Relaxed structures from a DFT study of these cases:
- F in place of one Al atom in the top plane of the Al/Sc-terminated Al3Sc(111) surface
- F in place of one Al atom 2.5 Å below the Al/Sc-terminated Al3Sc(111) surface
- F in place of one Al atom 4.9 Å below the Al/Sc-terminated Al3Sc(111) surface

They can include metastable forms, forms that only their symmetry keeps from distorting, and reference structures, such as a clean host or a free molecule. Many lattices were held, and may come from another functional. Learned potentials proposed many of the starting structures, and made any amorphous part.

A slab (53 Al, 1 F and 18 Sc atoms), relaxed in rev-vdW-DF2 with the first 24 atoms held:
72
Lattice="10.0212 0 0 -5.0106 8.6786 0 0 0 25.3" pbc="T T F"
Sc 3.34 0 5.5
Al 8.351 0 5.5
Al 0.835 1.446 5.5
Al 5.846 1.446 5.5
Sc -1.67 2.893 5.5
Al 3.34 2.893 5.5
Al 0.835 4.339 5.5
Al 5.846 4.339 5.5
Al -1.67 5.786 5.5
Sc 3.34 5.786 5.5
Al -4.176 7.232 5.5
Al 0.835 7.232 5.5
Al 1.67 0 7.862
Sc 6.681 0 7.862
Al -0.835 1.446 7.862
Al 4.176 1.446 7.862
Sc 1.67 2.893 7.862
Al 6.681 2.893 7.862
Al -0.835 4.339 7.862
Al 4.175 4.339 7.862
Sc -3.34 5.786 7.862
Al 1.67 5.786 7.862
Al -0.835 7.232 7.862
Al 4.175 7.232 7.862
Sc 0 0.002 10.24
Al 5.023 0.002 10.239
Al 7.519 1.45 10.237
Al 2.503 1.457 10.235
Al 0.007 2.893 10.242
Sc 5.011 2.893 10.239
Al 2.506 4.342 10.235
Al -2.51 4.351 10.244
Sc 0.006 5.792 10.238
Al 5.013 5.787 10.238
Al -2.504 7.238 10.227
Al 2.505 7.24 10.243
Sc 3.345 0.008 12.596
Al 8.352 0 12.611
Al 0.83 1.435 12.629
Al 5.86 1.445 12.607
Sc -1.666 2.902 12.619
Al 3.337 2.889 12.613
Al 0.846 4.329 12.598
Al 5.836 4.328 12.624
Al -1.672 5.796 12.588
Sc 3.344 5.784 12.617
Al -4.171 7.232 12.597
Al 0.834 7.227 12.623
Al -0.843 4.391 14.936
Sc -3.343 5.813 14.93
Sc 6.705 0.007 15.004
Al 4.206 1.448 14.994
Al -0.848 1.481 15.016
Sc 1.657 2.875 14.984
Al 6.742 2.91 15.034
Al 1.705 5.758 14.995
Al 4.177 7.239 15.011
Al -0.859 7.281 14.99
Al -3.308 8.666 15.001
Al 4.161 4.37 15.051
Sc 5.089 2.86 17.322
Sc -0.004 5.782 17.266
Sc 9.993 0.032 17.357
Al 2.651 1.386 17.359
Al -0.084 3.025 17.416
Al -2.5 4.453 17.441
Al 2.545 7.072 17.38
Al -0.061 8.611 17.392
Al 2.506 4.293 17.54
Al 5.011 5.752 17.515
Al -2.496 7.251 17.515
F -0.38 1.659 18.6

A slab (53 Al, 1 F and 18 Sc atoms), relaxed in rev-vdW-DF2 with the first 24 atoms held:
72
Lattice="10.0212 0 0 -5.0106 8.6786 0 0 0 25.3" pbc="T T F"
Sc 3.34 0 5.5
Al 8.351 0 5.5
Al 0.835 1.446 5.5
Al 5.846 1.446 5.5
Sc -1.67 2.893 5.5
Al 3.34 2.893 5.5
Al 0.835 4.339 5.5
Al 5.846 4.339 5.5
Al -1.67 5.786 5.5
Sc 3.34 5.786 5.5
Al -4.176 7.232 5.5
Al 0.835 7.232 5.5
Al 1.67 0 7.862
Sc 6.681 0 7.862
Al -0.835 1.446 7.862
Al 4.176 1.446 7.862
Sc 1.67 2.893 7.862
Al 6.681 2.893 7.862
Al -0.835 4.339 7.862
Al 4.175 4.339 7.862
Sc -3.34 5.786 7.862
Al 1.67 5.786 7.862
Al -0.835 7.232 7.862
Al 4.175 7.232 7.862
Sc 0.001 0.003 10.24
Al 5.019 0.003 10.241
Al 7.519 1.447 10.242
Al 2.505 1.455 10.236
Al 0.011 2.893 10.242
Sc 5.014 2.893 10.238
Al -2.506 4.343 10.239
Al 2.51 4.345 10.237
Sc 0.006 5.792 10.237
Al 5.016 5.788 10.237
Al -2.503 7.238 10.232
Al 2.507 7.239 10.245
Sc 3.344 0.007 12.613
Al 8.359 0.008 12.623
Al 0.834 1.44 12.629
Al 5.855 1.447 12.613
Sc -1.658 2.9 12.619
Al 3.346 2.895 12.604
Al 0.849 4.34 12.595
Al 5.844 4.328 12.613
Al -1.664 5.789 12.585
Sc 3.355 5.798 12.628
Al -4.17 7.242 12.598
Al 0.838 7.239 12.613
Sc 1.693 2.917 14.947
Sc -3.322 5.79 14.894
Al 1.696 0 15.048
Sc 6.68 0.012 15.001
Al 4.174 1.441 15.015
Al -0.835 1.483 15.05
Al 6.738 2.891 15.022
Al -0.824 4.343 14.973
Al 4.19 4.361 15.021
Al 1.687 5.778 14.965
Al -0.86 7.253 14.989
Al 4.17 7.236 15.082
Sc 5.059 2.834 17.311
Sc -0.009 5.779 17.266
Sc 9.958 0.016 17.41
Al -2.466 4.362 17.427
Al 5.074 5.689 17.393
Al -0.151 8.61 17.366
Al 2.513 1.44 17.525
Al 0.056 2.939 17.451
Al 2.549 4.371 17.52
Al 2.454 7.122 17.451
Al -2.531 7.225 17.503
F 3.315 8.249 18.617

A slab (53 Al, 1 F and 18 Sc atoms), relaxed in rev-vdW-DF2 with the first 24 atoms held:
72
Lattice="10.0212 0 0 -5.0106 8.6786 0 0 0 25.3" pbc="T T F"
Sc 3.34 0 5.5
Al 8.351 0 5.5
Al 0.835 1.446 5.5
Al 5.846 1.446 5.5
Sc -1.67 2.893 5.5
Al 3.34 2.893 5.5
Al 0.835 4.339 5.5
Al 5.846 4.339 5.5
Al -1.67 5.786 5.5
Sc 3.34 5.786 5.5
Al -4.176 7.232 5.5
Al 0.835 7.232 5.5
Al 1.67 0 7.862
Sc 6.681 0 7.862
Al -0.835 1.446 7.862
Al 4.176 1.446 7.862
Sc 1.67 2.893 7.862
Al 6.681 2.893 7.862
Al -0.835 4.339 7.862
Al 4.175 4.339 7.862
Sc -3.34 5.786 7.862
Al 1.67 5.786 7.862
Al -0.835 7.232 7.862
Al 4.175 7.232 7.862
Sc 0.004 0.01 10.249
Al 5.026 0.006 10.248
Al 7.518 1.445 10.236
Al 2.507 1.454 10.239
Al -2.502 4.336 10.222
Al 2.509 4.34 10.246
Sc 0.014 5.787 10.226
Al 5.037 5.791 10.245
Al -2.501 7.238 10.228
Al 2.511 7.243 10.237
Al 0.017 2.896 10.252
Sc 5.02 2.902 10.253
Al -1.703 5.791 12.499
Sc 3.326 0.012 12.618
Al 5.846 1.432 12.619
Al 3.328 2.905 12.614
Sc 8.344 2.886 12.621
Sc 3.372 5.786 12.605
Al -4.17 7.241 12.635
Al 0.834 7.218 12.625
Al 3.327 8.674 12.612
Al 0.817 1.462 12.653
Al 5.873 4.332 12.67
Al 0.806 4.369 12.656
Al 4.175 1.493 14.991
Sc 1.656 2.896 14.99
Al 4.187 4.358 15.019
Sc -3.279 5.761 15.026
Al 1.827 5.795 15.013
Al 4.195 7.218 15.011
Al -0.832 7.428 14.986
Sc 1.678 8.675 14.979
Al -0.866 1.512 15.052
Al 6.724 2.881 15.079
Al -3.305 8.66 15.058
F -1.067 5.534 15.294
Sc -0.12 5.689 17.193
Sc 4.933 2.852 17.319
Sc 4.937 8.643 17.316
Al 2.432 1.381 17.51
Al -0.079 2.795 17.54
Al 2.421 4.351 17.462
Al 4.931 5.752 17.531
Al 2.447 7.151 17.518
Al -0.112 8.609 17.457
Al 7.433 1.395 17.61
Al -2.596 7.26 17.623
Al 7.363 4.219 17.717

A slab (53 Al, 1 F and 18 Sc atoms), relaxed in rev-vdW-DF2 with the first 24 atoms held:
72
Lattice="10.0212 0 0 -5.0106 8.6786 0 0 0 25.3" pbc="T T F"
Sc 3.34 0 5.5
Al 8.351 0 5.5
Al 0.835 1.446 5.5
Al 5.846 1.446 5.5
Sc -1.67 2.893 5.5
Al 3.34 2.893 5.5
Al 0.835 4.339 5.5
Al 5.846 4.339 5.5
Al -1.67 5.786 5.5
Sc 3.34 5.786 5.5
Al -4.176 7.232 5.5
Al 0.835 7.232 5.5
Al 1.67 0 7.862
Sc 6.681 0 7.862
Al -0.835 1.446 7.862
Al 4.176 1.446 7.862
Sc 1.67 2.893 7.862
Al 6.681 2.893 7.862
Al -0.835 4.339 7.862
Al 4.175 4.339 7.862
Sc -3.34 5.786 7.862
Al 1.67 5.786 7.862
Al -0.835 7.232 7.862
Al 4.175 7.232 7.862
Sc 0.008 0.006 10.248
Al 5.013 0.004 10.225
Al 7.515 1.445 10.229
Al 2.501 1.456 10.237
Al 0.003 2.892 10.242
Sc 5.014 2.904 10.247
Al -2.504 4.345 10.243
Al 2.504 4.336 10.246
Sc 0.005 5.787 10.239
Al 5.022 5.789 10.238
Al -2.507 7.222 10.244
Al 2.508 7.242 10.235
Sc 3.317 0.015 12.589
Al 5.837 1.423 12.588
Al 0.813 1.463 12.647
Al 3.343 2.892 12.625
Sc 8.346 2.875 12.615
Al 0.812 4.35 12.648
Al 5.886 4.346 12.649
Al -1.643 5.777 12.63
Sc 3.362 5.776 12.603
Al -4.16 7.216 12.625
Al 0.85 7.25 12.579
Al 3.345 8.669 12.608
Sc 1.664 8.655 14.935
Al 4.125 1.395 15.009
Al 9.151 1.475 15.049
Al 6.582 2.788 14.959
Sc 1.645 2.887 14.996
Al 4.183 4.362 15.019
Al 1.698 5.778 14.956
Al 4.166 7.184 15.018
Al -0.848 7.34 14.952
Al -3.342 8.658 15.015
Sc -3.238 5.724 15.051
F -1.739 4.471 16.081
Sc -0.141 5.659 17.085
Sc 4.943 2.864 17.305
Sc 4.968 8.64 17.303
Al 2.425 4.378 17.437
Al 2.484 1.342 17.516
Al 7.452 1.404 17.53
Al 4.95 5.756 17.497
Al 2.463 7.159 17.462
Al -0.05 8.643 17.458
Al -2.519 7.259 17.579
Al 0.091 2.757 17.705
Al 7.437 4.263 17.875

A slab (53 Al, 1 F and 18 Sc atoms), relaxed in rev-vdW-DF2 with the first 24 atoms held:
72
Lattice="10.0212 0 0 -5.0106 8.6786 0 0 0 25.3" pbc="T T F"
Sc 3.34 0 5.5
Al 8.351 0 5.5
Al 0.835 1.446 5.5
Al 5.846 1.446 5.5
Sc -1.67 2.893 5.5
Al 3.34 2.893 5.5
Al 0.835 4.339 5.5
Al 5.846 4.339 5.5
Al -1.67 5.786 5.5
Sc 3.34 5.786 5.5
Al -4.176 7.232 5.5
Al 0.835 7.232 5.5
Al 1.67 0 7.862
Sc 6.681 0 7.862
Al -0.835 1.446 7.862
Al 4.176 1.446 7.862
Sc 1.67 2.893 7.862
Al 6.681 2.893 7.862
Al -0.835 4.339 7.862
Al 4.175 4.339 7.862
Sc -3.34 5.786 7.862
Al 1.67 5.786 7.862
Al -0.835 7.232 7.862
Al 4.175 7.232 7.862
Sc 10.001 0.008 10.216
Al 2.492 1.434 10.224
Sc 5 2.881 10.241
Sc 0.01 5.776 10.228
Al -2.495 7.245 10.215
Al 2.509 7.225 10.249
Al 0.014 8.669 10.245
Al 7.497 1.464 10.261
Al 0.002 2.892 10.25
Al 2.535 4.342 10.26
Al 7.485 4.354 10.277
Al 5.044 5.779 10.256
Al 0.808 1.416 12.604
Al 5.819 1.459 12.628
Al 3.244 2.808 12.564
Sc 8.334 2.882 12.637
Al 0.825 4.342 12.604
Al -1.688 5.778 12.575
Al 0.832 7.201 12.611
Al -4.182 7.316 12.576
Sc -1.669 8.664 12.624
Al 3.311 8.658 12.598
Sc 3.405 5.74 12.651
F 5.166 4.531 13.656
Sc 1.624 2.871 14.939
Sc 6.615 5.734 14.866
Sc 1.639 8.65 14.945
Al 4.145 1.425 15.04
Al 9.175 1.399 15.009
Al -0.899 4.315 14.987
Al 1.701 5.766 15.009
Al -0.868 7.226 15.002
Al 4.133 7.227 15.045
Al -3.321 8.661 15.034
Al 6.786 2.776 15.174
Al 4.044 4.313 15.176
Sc -0.032 5.756 17.271
Sc 4.994 8.652 17.341
Sc 4.982 2.853 17.369
Al 2.479 1.404 17.51
Al -0.066 2.875 17.484
Al 7.492 4.306 17.515
Al 4.966 5.752 17.469
Al -2.536 7.205 17.503
Al 2.486 7.18 17.496
Al -0.046 8.641 17.498
Al 7.498 1.412 17.588
Al 2.44 4.312 17.62

A slab (53 Al, 1 F and 18 Sc atoms), relaxed in rev-vdW-DF2 with the first 24 atoms held:
72
Lattice="10.0212 0 0 -5.0106 8.6786 0 0 0 25.3" pbc="T T F"
Sc 3.34 0 5.5
Al 8.351 0 5.5
Al 0.835 1.446 5.5
Al 5.846 1.446 5.5
Sc -1.67 2.893 5.5
Al 3.34 2.893 5.5
Al 0.835 4.339 5.5
Al 5.846 4.339 5.5
Al -1.67 5.786 5.5
Sc 3.34 5.786 5.5
Al -4.176 7.232 5.5
Al 0.835 7.232 5.5
Al 1.67 0 7.862
Sc 6.681 0 7.862
Al -0.835 1.446 7.862
Al 4.176 1.446 7.862
Sc 1.67 2.893 7.862
Al 6.681 2.893 7.862
Al -0.835 4.339 7.862
Al 4.175 4.339 7.862
Sc -3.34 5.786 7.862
Al 1.67 5.786 7.862
Al -0.835 7.232 7.862
Al 4.175 7.232 7.862
Al 4.981 5.792 10.137
Sc 10.003 0.008 10.239
Al 2.497 1.443 10.248
Al -0.012 2.899 10.24
Sc 5 2.884 10.25
Sc 0.021 5.782 10.226
Al 0.001 8.676 10.242
Al 7.497 1.459 10.268
Al 2.528 4.332 10.281
Al 7.485 4.365 10.285
Al -2.511 7.219 10.253
Al 2.499 7.236 10.262
Al 0.838 1.489 12.601
Al 5.818 1.479 12.642
Sc 8.336 2.884 12.635
Al 0.844 4.33 12.607
Al -1.554 5.786 12.611
Al 0.85 7.232 12.611
Al -4.164 7.376 12.589
Sc -1.67 8.669 12.639
Al 3.346 8.657 12.644
Al 3.357 2.873 12.654
Sc 3.389 5.752 12.658
F 5.662 5.519 12.886
Sc 6.596 5.737 14.914
Al 9.126 1.433 15.04
Sc 1.604 2.858 14.964
Al -0.931 4.295 15.023
Al 1.622 5.769 14.999
Al -0.902 7.23 15.04
Al -3.382 8.633 15.02
Sc 1.614 8.658 14.975
Al 4.096 1.374 15.085
Al 6.656 2.846 15.056
Al 4.091 7.203 15.098
Al 4.038 4.331 15.161
Sc -0.053 5.755 17.308
Sc 4.967 2.861 17.356
Sc 4.967 8.662 17.351
Al 2.468 1.406 17.544
Al -0.069 2.874 17.49
Al 7.48 4.304 17.534
Al -2.551 7.22 17.518
Al 2.485 7.187 17.512
Al -0.065 8.649 17.519
Al 7.47 1.449 17.556
Al 2.472 4.319 17.575
Al 4.961 5.768 17.552
